Relaxed structures from a DFT study of CN on S's site in free-standing monolayer 2H-WS2

They can include metastable forms and reference structures, such as a clean host or a free molecule. Learned potentials proposed many of the starting structures, and made any amorphous part.

A slab (CNS71W36, charge +1), relaxed in HSE06:
109
Lattice="18.9535 0 0 -9.4768 16.4142 0 0 0 19" pbc="T T F"
S 3.193 1.798 7.785
S 6.335 1.818 7.794
S 9.483 1.824 7.799
S 12.636 1.826 7.814
S 1.57 4.608 7.785
S 4.751 4.571 7.783
S 7.912 4.567 7.791
S 11.069 4.569 7.811
S 14.229 4.567 7.843
S -0.017 7.292 7.835
S 3.159 7.319 7.794
S 6.329 7.31 7.791
S 9.49 7.307 7.808
S 12.644 7.301 7.832
S -4.744 10.032 7.843
S -1.593 10.025 7.834
S 1.567 10.033 7.811
S 4.738 10.042 7.798
S 7.908 10.044 7.811
S 11.062 10.041 7.832
S -3.174 12.764 7.834
S -0.013 12.763 7.816
S 3.151 12.769 7.806
S 6.317 12.772 7.814
S 9.487 12.781 7.843
S -4.753 15.495 7.835
S -1.587 15.496 7.811
S 1.574 15.501 7.806
S 4.737 15.506 7.818
S -0.024 1.814 7.883
S 15.805 1.835 7.861
S -1.586 4.517 7.888
S -3.16 7.281 7.853
S -6.335 12.779 7.853
S -7.941 15.524 7.888
S 7.909 15.512 7.861
W 4.762 2.743 9.345
W 1.666 2.79 9.337
W 3.173 5.494 9.345
W 6.329 5.482 9.343
W 3.157 0.012 9.398
W 6.319 0.005 9.371
W 9.472 0.002 9.363
W 7.905 2.742 9.352
W 11.051 2.739 9.365
W 14.193 2.737 9.394
W 0.006 5.47 9.398
W 9.481 5.478 9.361
W 12.635 5.475 9.389
W 15.797 5.464 9.425
W -4.74 8.207 9.402
W -1.583 8.206 9.401
W 1.581 8.212 9.37
W 4.744 8.217 9.352
W 7.902 8.213 9.361
W 11.057 8.212 9.384
W -6.322 10.948 9.402
W -3.164 10.944 9.397
W -0.006 10.943 9.379
W 3.155 10.944 9.363
W 6.315 10.943 9.365
W 9.476 10.947 9.388
W -4.744 13.681 9.401
W -1.586 13.68 9.379
W 1.571 13.678 9.367
W 4.728 13.676 9.37
W 7.883 13.665 9.394
W 11.047 13.691 9.425
W 3.148 16.412 9.37
W 6.298 16.407 9.401
W 18.909 0.002 9.468
W 17.35 2.702 9.468
C 0.37 2.042 10.636
S 3.212 1.849 10.926
S 6.332 1.839 10.915
S 9.471 1.828 10.919
S 12.605 1.817 10.935
S 1.625 4.599 10.926
S 4.757 4.574 10.9
S 7.897 4.567 10.91
S 11.044 4.56 10.93
S 0.012 7.303 10.947
S 3.175 7.306 10.915
S 6.32 7.298 10.91
S 9.47 7.295 10.927
S 1.583 10.033 10.929
S 4.735 10.03 10.919
S 7.888 10.027 10.93
S 6.293 12.749 10.935
S -0.002 12.77 10.933
S 3.148 12.763 10.925
S -4.729 15.515 10.947
S -1.579 15.51 10.93
S 1.567 15.501 10.925
S 4.709 15.489 10.941
S 15.709 1.809 10.968
S -1.565 4.556 10.987
S 14.195 4.557 10.963
S -3.161 7.3 10.968
S 12.626 7.296 10.951
S -4.741 10.033 10.959
S -1.577 10.037 10.951
S 11.049 10.029 10.951
S -6.318 12.769 10.968
S -3.156 12.772 10.952
S 9.461 12.757 10.963
S 7.839 15.442 10.968
S -7.897 15.523 10.987
N -0.537 1.518 11.217

A slab (CNS71W36, net moment 1 μB), relaxed in HSE06:
109
Lattice="18.9535 0 0 -9.4768 16.4142 0 0 0 19" pbc="T T F"
S -0.021 1.835 7.607
S 3.175 1.817 7.601
S 6.326 1.822 7.627
S 9.483 1.822 7.638
S 12.643 1.822 7.648
S 1.576 4.568 7.622
S 4.741 4.561 7.631
S 7.902 4.559 7.637
S 11.063 4.558 7.644
S -3.154 7.29 7.647
S 0.002 7.289 7.645
S 3.162 7.292 7.64
S 6.321 7.294 7.639
S 9.48 7.293 7.641
S 12.64 7.29 7.644
S -4.734 10.026 7.638
S -1.573 10.026 7.641
S 1.585 10.027 7.641
S 4.743 10.028 7.642
S 7.899 10.029 7.64
S 11.059 10.027 7.637
S -6.312 12.76 7.627
S -3.151 12.76 7.633
S 0.008 12.762 7.639
S 3.166 12.764 7.642
S 6.322 12.765 7.641
S 9.477 12.764 7.632
S -7.884 15.492 7.601
S -4.726 15.495 7.62
S -1.57 15.498 7.633
S 1.587 15.5 7.641
S 4.745 15.503 7.645
S 7.888 15.501 7.623
S 15.818 1.838 7.675
S -1.581 4.532 7.675
S 14.224 4.554 7.652
W 0.012 0.001 9.146
W 1.584 2.725 9.146
W 4.739 2.73 9.179
W 7.899 2.733 9.193
W 11.058 2.734 9.201
W 14.215 2.733 9.212
W -3.157 5.473 9.212
W 0.007 5.465 9.206
W 3.156 5.461 9.192
W 6.32 5.468 9.194
W 9.479 5.469 9.198
W 12.64 5.469 9.205
W -4.736 8.206 9.201
W -1.574 8.205 9.202
W 1.585 8.203 9.2
W 4.741 8.203 9.199
W 7.9 8.205 9.198
W 11.059 8.206 9.198
W -6.314 10.943 9.193
W -3.154 10.94 9.195
W 0.005 10.94 9.198
W 3.164 10.94 9.2
W 6.323 10.942 9.2
W 9.48 10.943 9.194
W -7.892 13.68 9.179
W -4.734 13.676 9.185
W -1.574 13.676 9.193
W 1.585 13.675 9.198
W 4.745 13.676 9.2
W 7.905 13.686 9.192
W -6.315 16.412 9.165
W -3.154 16.411 9.184
W 0.004 16.411 9.195
W 3.163 16.41 9.203
W 6.327 16.411 9.206
W -1.557 2.723 9.261
C 0.127 1.75 10.422
S 3.143 1.817 10.726
S 6.313 1.819 10.744
S 1.577 4.521 10.745
S 4.738 4.548 10.746
S -6.316 12.773 10.744
S -3.158 12.768 10.749
S 9.487 12.773 10.746
S -7.9 15.519 10.726
S -4.743 15.505 10.735
S -1.58 15.5 10.749
S 7.93 15.524 10.746
S 9.475 1.82 10.754
S 12.63 1.818 10.763
S 15.771 1.805 10.771
S -1.575 4.589 10.771
S 7.897 4.555 10.753
S 11.056 4.558 10.759
S 14.216 4.559 10.771
S -3.157 7.303 10.763
S 0.008 7.293 10.76
S 3.162 7.283 10.755
S 6.321 7.29 10.755
S 9.479 7.294 10.756
S 12.637 7.296 10.759
S -4.736 10.034 10.754
S -1.575 10.032 10.757
S 1.585 10.027 10.757
S 4.744 10.028 10.757
S 7.904 10.031 10.755
S 11.06 10.033 10.753
S 0.003 12.765 10.754
S 3.164 12.764 10.758
S 6.33 12.771 10.755
S 1.581 15.498 10.757
S 4.744 15.496 10.761
N -0.516 2.122 11.399

A slab (CNS71W36, net moment 1 μB), relaxed in HSE06:
109
Lattice="18.9535 0 0 -9.4768 16.4142 0 0 0 19" pbc="T T F"
S -0.022 1.835 7.606
S 3.173 1.816 7.602
S 6.325 1.821 7.628
S 9.481 1.821 7.639
S 12.641 1.821 7.647
S 1.574 4.567 7.623
S 4.739 4.559 7.633
S 7.9 4.558 7.638
S 11.06 4.557 7.644
S -3.156 7.289 7.649
S 0 7.288 7.646
S 3.16 7.291 7.641
S 6.319 7.293 7.641
S 9.478 7.292 7.642
S 12.638 7.289 7.645
S -4.735 10.025 7.64
S -1.575 10.024 7.642
S 1.583 10.025 7.642
S 4.741 10.026 7.643
S 7.898 10.027 7.64
S 11.058 10.026 7.638
S -6.313 12.758 7.628
S -3.152 12.759 7.634
S 0.006 12.761 7.639
S 3.163 12.762 7.641
S 6.32 12.764 7.64
S 9.476 12.762 7.631
S -7.885 15.491 7.601
S -4.728 15.494 7.621
S -1.572 15.497 7.634
S 1.585 15.498 7.641
S 4.743 15.502 7.644
S 7.887 15.5 7.621
S 15.817 1.838 7.673
S -1.583 4.532 7.674
S 14.222 4.554 7.652
W 0.01 0 9.145
W 1.582 2.723 9.147
W 4.738 2.729 9.18
W 7.897 2.732 9.194
W 11.057 2.733 9.201
W 14.213 2.732 9.212
W -3.158 5.472 9.213
W 0.005 5.464 9.207
W 3.154 5.46 9.193
W 6.317 5.467 9.195
W 9.478 5.468 9.2
W 12.638 5.468 9.206
W -4.737 8.205 9.202
W -1.576 8.204 9.204
W 1.583 8.202 9.201
W 4.739 8.201 9.2
W 7.898 8.204 9.199
W 11.057 8.205 9.2
W -6.316 10.941 9.194
W -3.156 10.939 9.197
W 0.004 10.938 9.199
W 3.162 10.938 9.2
W 6.321 10.941 9.199
W 9.479 10.942 9.194
W -7.894 13.679 9.179
W -4.736 13.675 9.185
W -1.576 13.674 9.194
W 1.583 13.674 9.198
W 4.743 13.675 9.199
W 7.903 13.684 9.191
W -6.317 16.411 9.165
W -3.156 16.41 9.185
W 0.002 16.41 9.196
W 3.161 16.409 9.202
W 6.325 16.41 9.205
W -1.56 2.722 9.26
C 0.122 1.751 10.422
S 3.141 1.816 10.727
S 6.311 1.818 10.745
S 1.575 4.52 10.746
S 4.735 4.546 10.747
S -6.318 12.772 10.745
S 9.485 12.772 10.745
S -7.902 15.518 10.726
S -4.745 15.504 10.736
S -1.582 15.499 10.75
S 7.928 15.522 10.744
S 9.473 1.819 10.755
S 12.629 1.817 10.762
S 15.769 1.803 10.77
S -1.577 4.587 10.771
S 7.895 4.554 10.754
S 11.054 4.556 10.76
S 14.214 4.558 10.771
S -3.158 7.301 10.764
S 0.006 7.292 10.762
S 3.16 7.281 10.756
S 6.319 7.289 10.756
S 9.477 7.293 10.758
S 12.635 7.295 10.76
S -4.738 10.033 10.756
S -1.577 10.031 10.758
S 1.583 10.027 10.758
S 4.742 10.027 10.758
S 7.902 10.03 10.756
S 11.058 10.033 10.754
S -3.16 12.767 10.75
S 0.001 12.764 10.755
S 3.163 12.763 10.757
S 6.328 12.77 10.754
S 1.579 15.497 10.757
S 4.743 15.495 10.759
N -0.523 2.121 11.399

A slab (CNS71W36, charge -1), relaxed in HSE06:
109
Lattice="18.9535 0 0 -9.4768 16.4142 0 0 0 19" pbc="T T F"
S -0.025 1.838 7.549
S 3.178 1.816 7.559
S 6.325 1.821 7.597
S 9.48 1.822 7.614
S 12.639 1.821 7.617
S 15.813 1.837 7.629
S -1.582 4.536 7.629
S 1.576 4.585 7.568
S 4.738 4.564 7.598
S 7.9 4.56 7.61
S 11.061 4.558 7.617
S 14.226 4.553 7.623
S -3.155 7.294 7.617
S -0.002 7.296 7.613
S 3.158 7.298 7.61
S 6.317 7.298 7.612
S 9.478 7.295 7.615
S 12.639 7.292 7.617
S -4.736 10.028 7.614
S -1.577 10.03 7.616
S 1.58 10.031 7.615
S 4.738 10.031 7.616
S 7.895 10.03 7.612
S 11.057 10.029 7.61
S -6.312 12.761 7.597
S -3.153 12.763 7.608
S 0.003 12.765 7.615
S 3.159 12.766 7.615
S 6.315 12.766 7.61
S 9.473 12.765 7.598
S -7.882 15.491 7.559
S -4.733 15.499 7.593
S -1.574 15.499 7.608
S 1.581 15.5 7.616
S 4.736 15.504 7.612
S 7.873 15.492 7.568
W 3.147 0.007 9.127
W 18.933 0.002 9.082
W 4.734 2.731 9.14
W 1.569 2.751 9.082
W -7.896 13.685 9.14
W 6.317 -0.001 9.157
W 12.635 -0.002 9.174
W -1.549 2.718 9.213
W 7.894 2.733 9.165
W 11.058 2.733 9.174
W 14.217 2.724 9.176
W -3.148 5.476 9.177
W 0.01 5.461 9.164
W 3.147 5.462 9.155
W 6.315 5.47 9.163
W 9.478 5.47 9.171
W 12.641 5.469 9.175
W -4.735 8.207 9.174
W -1.578 8.208 9.174
W 1.58 8.205 9.17
W 4.736 8.204 9.171
W 7.897 8.208 9.171
W 11.058 8.207 9.171
W -6.317 10.947 9.165
W -3.157 10.944 9.171
W 0.001 10.942 9.174
W 3.159 10.943 9.174
W 6.319 10.946 9.171
W 9.476 10.946 9.163
W -4.738 13.679 9.157
W -1.579 13.678 9.169
W 1.58 13.678 9.174
W 4.739 13.679 9.17
W 7.899 13.693 9.156
W 0 16.412 9.171
W 6.332 16.41 9.163
C 0.083 1.776 10.415
S 3.119 1.837 10.678
S 6.302 1.822 10.714
S 9.472 1.823 10.727
S 12.635 1.818 10.735
S 15.791 1.808 10.733
S 1.565 4.51 10.709
S 4.729 4.546 10.709
S -1.567 4.57 10.734
S 7.892 4.557 10.724
S 11.057 4.558 10.73
S 14.224 4.554 10.732
S -3.155 7.299 10.735
S 0.006 7.284 10.725
S 3.154 7.279 10.724
S 6.316 7.291 10.726
S 9.477 7.295 10.728
S 12.637 7.295 10.731
S -4.741 10.036 10.727
S -1.579 10.032 10.732
S 1.58 10.027 10.731
S 4.74 10.03 10.729
S 7.9 10.035 10.726
S 11.056 10.037 10.724
S -6.324 12.781 10.714
S -3.164 12.772 10.725
S -0.001 12.767 10.73
S 3.162 12.768 10.731
S 6.329 12.779 10.724
S 9.484 12.782 10.709
S -7.929 15.531 10.678
S -4.759 15.514 10.701
S -1.587 15.504 10.725
S 1.578 15.501 10.732
S 4.75 15.503 10.725
S 7.932 15.54 10.71
N -0.48 2.104 11.451

A slab (CNS71W36, charge +1), relaxed in rev-vdW-DF2:
109
Lattice="19.0394 0 0 -9.5197 16.4886 0 0 0 19" pbc="T T F"
S 3.211 1.803 7.773
S 6.366 1.824 7.784
S 9.528 1.829 7.79
S 12.695 1.832 7.805
S 1.58 4.627 7.773
S 4.775 4.589 7.773
S 7.951 4.585 7.781
S 11.121 4.587 7.802
S 14.295 4.586 7.834
S -3.173 7.31 7.844
S -0.015 7.323 7.826
S 3.176 7.35 7.784
S 6.36 7.341 7.781
S 9.535 7.337 7.8
S 12.703 7.331 7.824
S -4.764 10.074 7.835
S -1.599 10.067 7.826
S 1.576 10.076 7.802
S 4.761 10.085 7.79
S 7.946 10.086 7.803
S 11.114 10.084 7.824
S -6.362 12.834 7.845
S -3.188 12.818 7.826
S -0.012 12.817 7.808
S 3.167 12.823 7.798
S 6.347 12.826 7.805
S 9.532 12.835 7.835
S -4.772 15.562 7.826
S -1.593 15.563 7.802
S 1.583 15.568 7.798
S 4.76 15.572 7.808
S -0.021 1.82 7.864
S 15.877 1.839 7.851
S -1.592 4.534 7.878
S -7.976 15.592 7.879
S 7.945 15.579 7.852
W 1.678 2.801 9.34
W 3.173 0.009 9.404
W 6.349 0.003 9.379
W 9.516 -0.001 9.371
W 11.103 2.749 9.373
W 14.257 2.747 9.402
W 4.786 2.754 9.352
W 7.943 2.752 9.36
W 0.008 5.491 9.404
W 3.191 5.516 9.352
W 6.36 5.504 9.351
W 9.526 5.5 9.37
W 12.694 5.497 9.397
W 15.87 5.484 9.434
W -1.589 8.24 9.41
W 1.591 8.245 9.379
W 7.94 8.248 9.37
W 11.109 8.246 9.393
W 14.279 8.241 9.411
W 4.769 8.251 9.36
W -3.177 10.99 9.407
W -0.004 10.989 9.388
W 3.171 10.99 9.371
W 6.346 10.989 9.374
W 9.521 10.993 9.397
W 12.69 10.994 9.411
W -4.765 13.741 9.41
W -1.592 13.739 9.388
W 1.58 13.737 9.376
W 4.751 13.735 9.379
W 7.921 13.722 9.402
W 11.098 13.75 9.434
W 3.164 16.484 9.379
W 6.327 16.477 9.409
W 18.995 0.003 9.475
W 17.433 2.708 9.475
C 0.373 2.049 10.63
S 6.362 1.845 10.94
S 9.515 1.834 10.945
S 3.228 1.855 10.95
S 1.634 4.616 10.95
S 4.78 4.592 10.925
S 7.935 4.584 10.936
S 3.192 7.335 10.94
S 6.351 7.328 10.936
S 4.759 10.071 10.945
S 12.663 1.823 10.961
S 15.78 1.815 10.992
S -1.568 4.569 11.011
S 11.096 4.577 10.956
S 14.261 4.574 10.989
S -3.173 7.329 10.994
S 0.014 7.331 10.972
S 9.515 7.325 10.954
S 12.685 7.326 10.978
S -4.761 10.075 10.986
S -1.582 10.078 10.978
S 1.592 10.075 10.955
S 7.926 10.069 10.956
S 11.1 10.071 10.978
S -6.346 12.824 10.994
S -3.169 12.827 10.978
S 0 12.824 10.96
S 3.164 12.817 10.951
S 6.324 12.804 10.961
S 9.505 12.812 10.989
S 7.876 15.507 10.993
S -7.933 15.594 11.011
S -4.75 15.584 10.972
S -1.585 15.578 10.955
S 1.576 15.569 10.951
S 4.732 15.556 10.967
N -0.543 1.52 11.227

A slab (CNS71W36, net moment 1 μB), relaxed in rev-vdW-DF2:
109
Lattice="19.0394 0 0 -9.5197 16.4886 0 0 0 19" pbc="T T F"
S -0.022 1.845 7.582
S 3.185 1.829 7.58
S 6.351 1.833 7.609
S 9.523 1.833 7.62
S 12.697 1.833 7.629
S 1.58 4.591 7.601
S 4.758 4.584 7.613
S 7.934 4.582 7.619
S 11.109 4.581 7.626
S 14.285 4.577 7.633
S -3.172 7.325 7.629
S -0.002 7.324 7.626
S 3.173 7.328 7.622
S 6.345 7.33 7.621
S 9.519 7.329 7.623
S 12.693 7.326 7.626
S -4.759 10.073 7.62
S -1.584 10.073 7.623
S 1.589 10.074 7.623
S 4.761 10.076 7.624
S 7.931 10.077 7.621
S 11.105 10.075 7.619
S -6.345 12.82 7.609
S -3.169 12.82 7.614
S 0.004 12.822 7.62
S 3.176 12.824 7.623
S 6.347 12.825 7.622
S 9.516 12.824 7.613
S -7.925 15.564 7.58
S -4.752 15.568 7.602
S -1.581 15.571 7.614
S 1.591 15.572 7.623
S 4.763 15.576 7.626
S 7.921 15.573 7.601
S 15.886 1.85 7.655
S -1.592 4.554 7.655
W 0.007 0.004 9.141
W 1.587 2.74 9.141
W 3.169 0.002 9.162
W 6.347 0 9.183
W 9.52 -0.001 9.195
W 12.694 -0.001 9.202
W 15.874 0 9.204
W 4.757 2.744 9.177
W 7.931 2.747 9.192
W 11.105 2.749 9.2
W 14.276 2.748 9.211
W -3.175 5.5 9.211
W 0.004 5.489 9.204
W 3.166 5.488 9.19
W 6.344 5.495 9.192
W 9.518 5.497 9.198
W 12.693 5.496 9.204
W -4.761 8.245 9.2
W -1.585 8.244 9.202
W 1.588 8.241 9.199
W 4.759 8.242 9.198
W 7.932 8.245 9.197
W 11.105 8.245 9.198
W -6.347 10.995 9.192
W -3.172 10.992 9.195
W 0.002 10.991 9.197
W 3.175 10.992 9.199
W 6.348 10.995 9.198
W 9.519 10.995 9.193
W -7.932 13.745 9.178
W -4.759 13.74 9.183
W -1.586 13.74 9.191
W 1.589 13.74 9.197
W 4.763 13.741 9.199
W 7.937 13.751 9.19
W -1.566 2.736 9.257
C 0.118 1.765 10.427
S 3.151 1.829 10.741
S -7.942 15.594 10.741
S -4.77 15.579 10.75
S 6.337 1.829 10.76
S 9.514 1.831 10.77
S 12.685 1.829 10.779
S 15.842 1.816 10.787
S 1.58 4.542 10.761
S -1.585 4.609 10.787
S 4.755 4.57 10.761
S 7.928 4.578 10.769
S 11.102 4.581 10.776
S 14.276 4.582 10.787
S -3.174 7.337 10.779
S 0.005 7.326 10.776
S 3.172 7.317 10.771
S 6.345 7.325 10.772
S 9.518 7.329 10.773
S 12.69 7.332 10.776
S -4.762 10.082 10.771
S -1.586 10.079 10.773
S 1.588 10.075 10.773
S 4.761 10.075 10.774
S 7.935 10.079 10.772
S 11.106 10.082 10.769
S -6.349 12.834 10.76
S -3.176 12.829 10.765
S -0.001 12.825 10.77
S 3.175 12.824 10.773
S 6.355 12.832 10.771
S 9.526 12.834 10.762
S -1.592 15.573 10.765
S 1.584 15.571 10.773
S 4.764 15.57 10.776
S 7.963 15.598 10.761
N -0.522 2.133 11.42

A slab (CNS71W36, charge -1, net moment 2 μB), relaxed in rev-vdW-DF2:
109
Lattice="19.0394 0 0 -9.5197 16.4886 0 0 0 19" pbc="T T F"
S 0 1.832 7.418
S 3.181 1.83 7.469
S 6.348 1.831 7.503
S 9.52 1.831 7.512
S 12.692 1.831 7.503
S 15.859 1.83 7.469
S -1.589 4.588 7.469
S 1.589 4.588 7.469
S 4.759 4.58 7.5
S 7.933 4.579 7.512
S 11.106 4.579 7.512
S 14.28 4.58 7.5
S -3.173 7.33 7.503
S 0 7.332 7.497
S 3.173 7.33 7.503
S 6.346 7.329 7.512
S 9.52 7.328 7.515
S 12.694 7.329 7.512
S -4.759 10.077 7.512
S -1.586 10.078 7.509
S 1.587 10.078 7.509
S 4.759 10.076 7.512
S 7.932 10.077 7.512
S 11.107 10.077 7.512
S -6.345 12.824 7.503
S -3.171 12.824 7.509
S 0 12.824 7.511
S 3.172 12.823 7.509
S 6.345 12.824 7.503
S 9.52 12.825 7.5
S -7.928 15.567 7.469
S -4.757 15.571 7.497
S -1.585 15.571 7.509
S 1.585 15.571 7.509
S 4.757 15.571 7.497
S 7.928 15.567 7.469
W 0 0.024 9.019
W -1.565 2.736 9.019
W 1.566 2.736 9.019
W 3.162 0.006 9.054
W 6.343 0 9.078
W 9.52 -0.001 9.086
W 12.696 0 9.078
W 15.878 0.006 9.054
W 4.748 2.743 9.067
W 7.929 2.746 9.085
W 11.11 2.746 9.085
W 14.292 2.743 9.067
W -3.163 5.488 9.067
W 0 5.483 9.054
W 3.163 5.488 9.067
W 6.342 5.493 9.082
W 9.52 5.494 9.088
W 12.698 5.494 9.082
W -4.756 8.242 9.085
W -1.585 8.242 9.078
W 1.585 8.242 9.078
W 4.756 8.242 9.085
W 7.932 8.245 9.088
W 11.108 8.245 9.088
W -6.346 10.997 9.085
W -3.172 10.993 9.086
W 0 10.992 9.085
W 3.172 10.993 9.086
W 6.347 10.997 9.085
W 9.52 10.998 9.082
W -4.761 13.743 9.078
W -1.587 13.741 9.085
W 1.587 13.741 9.085
W 4.761 13.743 9.078
W -7.934 13.754 9.067
W 7.935 13.753 9.067
C 0 1.832 10.334
S 3.128 1.836 10.628
S 15.911 1.836 10.628
S -1.568 4.539 10.627
S 1.568 4.539 10.628
S 4.744 4.571 10.646
S 14.295 4.571 10.646
S 0 7.307 10.644
S 9.52 12.843 10.646
S -7.959 15.61 10.628
S -4.778 15.583 10.644
S 4.778 15.583 10.644
S 7.959 15.61 10.628
S 6.33 1.831 10.653
S 9.52 1.832 10.659
S 12.709 1.832 10.652
S 7.928 4.578 10.66
S 11.112 4.578 10.66
S -3.165 7.314 10.652
S 3.165 7.314 10.653
S 6.342 7.325 10.66
S 9.52 7.328 10.662
S 12.698 7.325 10.66
S -4.76 10.076 10.659
S -1.586 10.071 10.659
S 1.586 10.071 10.659
S 4.76 10.076 10.659
S 7.934 10.082 10.66
S 11.106 10.082 10.66
S -6.354 12.839 10.653
S -3.177 12.828 10.659
S 0 12.824 10.66
S 3.177 12.828 10.659
S 6.354 12.839 10.653
S -1.592 15.574 10.659
S 1.592 15.574 10.659
N -0.001 1.833 11.582
